Relaxed structures: C2/m Al2O3(100) on Ibam Na3AgO2(110)

4 cells of Al2O3(100) on 2 of Na3AgO2(110), with [001] along [001]; the film is strained by +4.0% and +3.8% in the plane and −3.8% along its normal. The learned potential PET-MAD placed the film on the substrate, for up to three pairs of terminations. DFT then relaxed up to 6 Å on each side of the interface, with the rest of the substrate held and the rest of the film rigid, and the same atoms of each slab alone.

The interface (20 Ag, 64 Al, 60 Na and 136 O atoms), relaxed in r2SCAN+rVV10:
280
Lattice="5.8319 0 0 0 12.0514 0 0 0 60.48" pbc="T T F"
Na 4.107 0.372 7.377
Na 1.192 6.398 7.377
O 5.536 1.925 7.869
O 2.62 7.951 7.869
Na 1.273 3.345 8.532
Na 4.37 3.701 8.493
Na 4.189 9.371 8.532
Na 1.454 9.727 8.493
O 0.104 5.243 9.058
O 3.02 11.269 9.058
Ag 2.864 1.202 9.707
Ag 5.78 7.227 9.707
Ag 5.754 1.171 9.756
Ag 2.838 7.196 9.756
O 2.88 3.207 10.289
O 5.796 9.233 10.289
Na 1.472 4.893 10.881
Na 4.392 4.91 10.876
Na 1.476 10.936 10.876
Na 4.388 10.919 10.881
O 0.014 0.518 11.733
O 2.93 6.544 11.733
Na 1.443 2.382 12.123
Na 4.363 2.386 12.118
Na 1.447 8.412 12.118
Na 4.359 8.408 12.123
O 5.826 4.226 12.559
O 2.91 10.252 12.559
Na 1.458 5.903 13.38
Na 4.374 5.903 13.38
Na 1.458 11.929 13.38
Na 4.374 11.929 13.38
O 2.916 1.617 13.864
O 0 7.643 13.864
Ag 0 3.59 14.539
Ag 2.916 3.59 14.539
Ag 0 9.616 14.539
Ag 2.916 9.616 14.539
O 2.916 5.564 15.214
O 0 11.589 15.214
Na 1.458 1.278 15.697
Na 4.374 1.278 15.697
Na 1.458 7.303 15.697
Na 4.374 7.303 15.697
O 0 2.949 16.523
O 2.916 8.975 16.523
Na 1.458 4.799 16.952
Na 4.374 4.799 16.952
Na 1.458 10.825 16.952
Na 4.374 10.825 16.952
O 2.916 0.623 17.381
O 0 6.649 17.381
Na 1.458 2.295 18.206
Na 4.374 2.295 18.206
Na 1.458 8.32 18.206
Na 4.374 8.32 18.206
O 2.916 4.035 18.69
O 0 10.06 18.69
Ag 0 6.008 19.365
Ag 2.916 6.008 19.365
Ag 0 12.034 19.365
Ag 2.916 12.034 19.365
O 0 1.955 20.039
O 2.916 7.981 20.039
Na 1.458 3.695 20.523
Na 4.374 3.695 20.523
Na 1.458 9.721 20.523
Na 4.374 9.721 20.523
O 0 5.367 21.349
O 2.916 11.392 21.349
Na 1.458 1.191 21.778
Na 4.374 1.191 21.778
Na 1.458 7.217 21.778
Na 4.374 7.217 21.778
O 2.916 3.041 22.206
O 0 9.067 22.206
Na 1.458 4.712 23.032
Na 4.374 4.712 23.032
Na 1.458 10.738 23.032
Na 4.374 10.738 23.032
O 0 0.426 23.516
O 2.916 6.452 23.516
Ag 0 2.4 24.191
Ag 2.916 2.4 24.191
Ag 0 8.425 24.191
Ag 2.916 8.425 24.191
O 0 4.373 24.865
O 2.916 10.398 24.865
Na 1.458 0.087 25.349
Na 4.374 0.087 25.349
Na 1.458 6.113 25.349
Na 4.374 6.113 25.349
O 2.93 1.767 26.161
O 0.006 7.788 26.18
Na 1.452 3.61 26.605
Na 4.394 3.624 26.629
Na 1.463 9.603 26.63
Na 4.409 9.602 26.595
O 2.899 5.465 26.958
O 0.005 11.467 27.075
Na 1.471 1.142 27.845
Na 4.413 1.161 27.853
Na 1.432 7.097 27.924
Na 4.362 7.093 27.886
O 0.047 2.808 28.496
O 2.942 8.781 28.502
Ag 2.903 4.707 28.884
Ag 3.028 10.803 28.867
Ag 0.053 4.809 29.132
Ag 0.057 10.884 29.085
O 2.931 0.738 29.5
O 5.735 6.84 29.717
Na 1.573 2.524 30.309
Na 4.535 8.688 30.326
Na 4.362 2.336 30.359
Na 1.466 8.316 30.428
O 3.046 4.039 30.798
Na 4.114 5.91 30.957
O 0.265 10.136 31.069
Na 2.013 11.612 31.072
O 4.637 8.388 32.827
Al 0.04 10.088 32.843
O 1.33 2.456 32.915
O 4.7 2.469 32.908
O 1.442 8.335 32.875
O 1.34 5.464 33.032
O 4.704 5.478 33.019
O 4.615 11.621 32.99
O 1.37 11.65 33.105
Al 0.118 3.995 33.212
Al 0.157 6.972 33.191
Al 0.058 0.996 33.271
Al 3.018 2.497 33.64
Al 3.012 5.45 33.727
Al 3.039 8.444 33.704
Al 3.022 11.552 33.848
O 3.052 9.965 34.638
O 3.05 1.052 34.696
O 3.032 3.949 34.663
O 3.055 6.959 34.682
O 0.071 9.988 34.811
O 0.062 0.998 35.044
O 0.081 3.962 35.011
O 0.082 7.001 34.986
Al 0.117 8.539 35.831
Al 0.121 11.462 35.814
Al 0.115 5.495 35.903
Al 0.112 2.483 35.971
Al 2.922 0.99 36.528
Al 2.93 3.975 36.525
Al 2.924 6.99 36.518
Al 2.948 9.987 36.509
O 1.759 11.494 36.527
O 1.741 2.483 36.65
O 1.747 5.483 36.596
O 1.74 8.511 36.573
O 4.305 2.482 36.713
O 4.318 5.479 36.691
O 4.33 8.513 36.678
O 4.334 11.481 36.665
O 3.1 0.969 38.41
O 3.1 3.982 38.41
O 3.1 6.994 38.41
O 3.1 10.007 38.41
O 5.697 0.957 38.521
O 5.697 3.969 38.521
O 5.697 6.982 38.521
O 5.697 9.995 38.521
Al 4.501 2.463 38.566
Al 4.501 5.476 38.566
Al 4.501 8.488 38.566
Al 4.501 11.501 38.566
Al 1.492 0.956 39.254
Al 1.492 3.969 39.254
Al 1.492 6.981 39.254
Al 1.492 9.994 39.254
O 1.552 2.463 40.182
O 1.552 5.476 40.182
O 1.552 8.488 40.182
O 1.552 11.501 40.182
O 4.383 2.473 40.4
O 4.383 5.486 40.4
O 4.383 8.498 40.4
O 4.383 11.511 40.4
Al 4.44 0.967 41.328
Al 4.44 3.98 41.328
Al 4.44 6.993 41.328
Al 4.44 10.006 41.328
Al 1.431 2.47 42.016
Al 1.431 5.483 42.016
Al 1.431 8.496 42.016
Al 1.431 11.508 42.016
O 0.237 0.964 42.059
O 0.237 3.977 42.059
O 0.237 6.99 42.059
O 0.237 10.003 42.059
O 2.832 0.958 42.172
O 2.832 3.971 42.172
O 2.832 6.983 42.172
O 2.832 9.996 42.172
O 1.619 2.475 43.893
O 1.619 5.488 43.893
O 1.619 8.501 43.893
O 1.619 11.514 43.893
O 4.215 2.463 44.005
O 4.215 5.476 44.005
O 4.215 8.489 44.005
O 4.215 11.502 44.005
Al 3.02 0.956 44.05
Al 3.02 3.969 44.05
Al 3.02 6.982 44.05
Al 3.02 9.995 44.05
Al 0.01 2.462 44.738
Al 0.01 5.475 44.738
Al 0.01 8.488 44.738
Al 0.01 11.501 44.738
O 0.07 0.956 45.666
O 0.07 3.969 45.666
O 0.07 6.982 45.666
O 0.07 9.995 45.666
O 2.901 0.966 45.884
O 2.901 3.979 45.884
O 2.901 6.992 45.884
O 2.901 10.005 45.884
Al 2.958 2.473 46.812
Al 2.958 5.486 46.812
Al 2.958 8.499 46.812
Al 2.958 11.512 46.812
Al 5.781 0.963 47.499
O 4.587 2.471 47.543
Al 5.781 3.976 47.499
O 4.587 5.484 47.543
Al 5.781 6.989 47.499
O 4.587 8.496 47.543
Al 5.781 10.002 47.499
O 4.587 11.509 47.543
O 1.351 2.464 47.656
O 1.351 5.477 47.656
O 1.351 8.49 47.656
O 1.351 11.503 47.656
O 0.127 0.962 49.372
O 0.127 3.975 49.372
O 0.127 6.988 49.372
O 0.127 10.001 49.372
O 2.695 0.958 49.462
O 2.695 3.971 49.462
O 2.695 6.984 49.462
O 2.695 9.996 49.462
Al 1.515 2.464 49.558
Al 1.515 5.477 49.558
Al 1.515 8.49 49.558
Al 1.515 11.503 49.558
Al 4.327 0.959 50.156
Al 4.327 3.971 50.156
Al 4.327 6.984 50.156
Al 4.327 9.997 50.156
O 4.364 2.465 51.067
O 4.364 5.478 51.067
O 4.364 8.491 51.067
O 4.364 11.504 51.067
O 1.407 2.463 51.419
O 1.407 5.476 51.419
O 1.407 8.489 51.419
O 1.407 11.502 51.419
Al 1.422 0.957 52.377
Al 1.422 3.97 52.377
Al 1.422 6.983 52.377
Al 1.422 9.996 52.377
Al 4.345 2.466 52.871
Al 4.345 5.479 52.871
Al 4.345 8.492 52.871
Al 4.345 11.505 52.871
O 3.098 0.958 53.1
O 5.583 0.958 53.117
O 3.098 3.97 53.1
O 5.583 3.97 53.117
O 3.098 6.983 53.1
O 5.583 6.983 53.117
O 3.098 9.996 53.1
O 5.583 9.996 53.117

The strained slab of C2/m Al2O3(100) alone (64 Al and 96 O atoms), relaxed in r2SCAN+rVV10:
160
Lattice="5.8319 0 0 0 12.0514 0 0 0 33.6" pbc="T T F"
O 1.356 2.468 6.738
O 4.699 2.468 6.718
O 1.357 5.481 6.737
O 4.698 5.481 6.717
O 1.357 8.493 6.737
O 4.698 8.493 6.717
O 1.356 11.506 6.738
O 4.699 11.506 6.718
Al 0.107 0.962 6.962
Al 0.107 3.975 6.962
Al 0.107 6.987 6.962
Al 0.107 10 6.962
Al 3.032 2.468 7.46
Al 3.032 5.481 7.46
Al 3.032 8.493 7.46
Al 3.032 11.506 7.46
O 3.047 0.961 8.419
O 3.047 3.974 8.419
O 3.047 6.987 8.419
O 3.048 10 8.419
O 0.087 0.962 8.765
O 0.087 3.975 8.765
O 0.087 6.987 8.765
O 0.087 10 8.765
Al 0.125 2.468 9.677
Al 0.125 5.481 9.677
Al 0.125 8.494 9.677
Al 0.125 11.507 9.677
Al 2.939 0.962 10.279
Al 2.939 3.975 10.279
Al 2.939 6.988 10.279
Al 2.939 10 10.279
O 1.758 2.469 10.365
O 1.758 5.481 10.365
O 1.758 8.494 10.365
O 1.758 11.507 10.365
O 4.324 2.466 10.458
O 4.324 5.479 10.458
O 4.324 8.492 10.458
O 4.324 11.504 10.458
O 3.104 0.965 12.177
O 3.104 3.978 12.177
O 3.104 6.99 12.177
O 3.104 10.003 12.177
O 5.7 0.952 12.289
Al 4.505 2.458 12.334
O 5.7 3.965 12.289
Al 4.505 5.471 12.334
O 5.7 6.978 12.289
Al 4.505 8.484 12.334
O 5.7 9.991 12.289
Al 4.505 11.497 12.334
Al 1.496 0.952 13.022
Al 1.496 3.965 13.022
Al 1.496 6.977 13.022
Al 1.496 9.99 13.022
O 1.555 2.459 13.95
O 1.555 5.471 13.95
O 1.555 8.484 13.95
O 1.555 11.497 13.95
O 4.387 2.469 14.168
O 4.387 5.482 14.168
O 4.387 8.494 14.168
O 4.387 11.507 14.168
Al 4.444 0.963 15.096
Al 4.444 3.976 15.096
Al 4.444 6.989 15.096
Al 4.444 10.002 15.096
O 0.24 0.96 15.827
Al 1.435 2.466 15.783
O 0.24 3.973 15.827
Al 1.435 5.479 15.783
O 0.24 6.986 15.827
Al 1.435 8.492 15.783
O 0.24 9.999 15.827
Al 1.435 11.504 15.783
O 2.836 0.954 15.94
O 2.836 3.966 15.94
O 2.836 6.979 15.94
O 2.836 9.992 15.94
O 1.622 2.471 17.661
O 1.622 5.484 17.661
O 1.622 8.497 17.661
O 1.622 11.51 17.661
Al 3.024 0.952 17.818
O 4.219 2.459 17.773
Al 3.024 3.965 17.818
O 4.219 5.472 17.773
Al 3.024 6.978 17.818
O 4.219 8.485 17.773
Al 3.024 9.991 17.818
O 4.219 11.498 17.773
Al 0.014 2.458 18.506
Al 0.014 5.471 18.506
Al 0.014 8.484 18.506
Al 0.014 11.497 18.506
O 0.074 0.952 19.434
O 0.074 3.965 19.434
O 0.074 6.978 19.434
O 0.074 9.991 19.434
O 2.905 0.962 19.652
O 2.905 3.975 19.652
O 2.905 6.988 19.652
O 2.905 10.001 19.652
Al 2.962 2.469 20.58
Al 2.962 5.482 20.58
Al 2.962 8.495 20.58
Al 2.962 11.508 20.58
Al 5.785 0.959 21.267
O 4.591 2.467 21.311
Al 5.785 3.972 21.267
O 4.591 5.479 21.311
Al 5.785 6.985 21.267
O 4.591 8.492 21.311
Al 5.785 9.998 21.267
O 4.591 11.505 21.311
O 1.355 2.46 21.424
O 1.355 5.473 21.424
O 1.355 8.486 21.424
O 1.355 11.499 21.424
O 0.13 0.958 23.139
O 0.13 3.971 23.139
O 0.13 6.984 23.139
O 0.13 9.997 23.139
O 2.698 0.954 23.23
O 2.698 3.967 23.23
O 2.698 6.979 23.23
O 2.698 9.992 23.23
Al 1.519 2.46 23.325
Al 1.519 5.473 23.325
Al 1.519 8.486 23.325
Al 1.519 11.499 23.325
Al 4.331 0.954 23.924
Al 4.331 3.967 23.924
Al 4.331 6.98 23.924
Al 4.331 9.993 23.924
O 4.368 2.461 24.835
O 4.368 5.474 24.835
O 4.368 8.487 24.835
O 4.368 11.499 24.835
O 1.411 2.459 25.186
O 1.411 5.472 25.186
O 1.411 8.485 25.186
O 1.411 11.498 25.186
Al 1.425 0.953 26.145
Al 1.425 3.966 26.145
Al 1.425 6.979 26.145
Al 1.425 9.992 26.145
Al 4.349 2.462 26.639
Al 4.349 5.475 26.639
Al 4.349 8.488 26.639
Al 4.349 11.5 26.639
O 3.102 0.954 26.867
O 5.587 0.954 26.885
O 3.102 3.966 26.867
O 5.587 3.966 26.885
O 3.102 6.979 26.867
O 5.587 6.979 26.885
O 3.102 9.992 26.867
O 5.587 9.992 26.885
